Relaxed structures: Fm-3m Th(100) on Fm-3m PrN(100)

1 cell of Th(100) on 1 of PrN(100), with [01-1] along [011]; the film is strained by +3.6% and +3.6% in the plane and −2.9% along its normal. The learned potential PET-MAD placed the film on the substrate, for up to three pairs of terminations. DFT then relaxed up to 6 Å on each side of the interface, with the rest of the substrate held and the rest of the film rigid, and the same atoms of each slab alone.

The interface (N9Pr9Th5), relaxed in r2SCAN+rVV10:
23
Lattice="3.6786 0 0 0 3.6786 0 0 0 46.08" pbc="T T F"
Pr 0.002 0.002 6.902
N 1.835 1.831 7.01
N 3.676 0.002 9.377
Pr 1.841 1.839 9.467
Pr 0 0 12.1
N 1.839 1.839 12.1
N 0 0 14.701
Pr 1.839 1.839 14.701
Pr 0 0 17.302
N 1.839 1.839 17.302
N 0 0 19.903
Pr 1.839 1.839 19.903
Pr 0 0 22.504
N 1.839 1.839 22.504
Pr 1.84 1.838 25.042
N 0.001 3.678 25.17
Pr 0 3.676 27.606
N 1.84 1.836 27.853
Th 1.839 1.836 30.183
Th 3.678 3.674 32.556
Th 1.84 1.833 34.877
Th 3.676 3.674 37.071
Th 1.839 1.836 39.263

The strained slab of Fm-3m Th(100) alone (Th5), relaxed in r2SCAN+rVV10:
5
Lattice="3.6786 0 0 0 3.6786 0 0 0 22.4" pbc="T T F"
Th 1.839 1.821 6.628
Th 3.678 3.661 8.878
Th 1.839 1.821 11.21
Th 3.675 3.661 13.405
Th 1.838 1.823 15.597
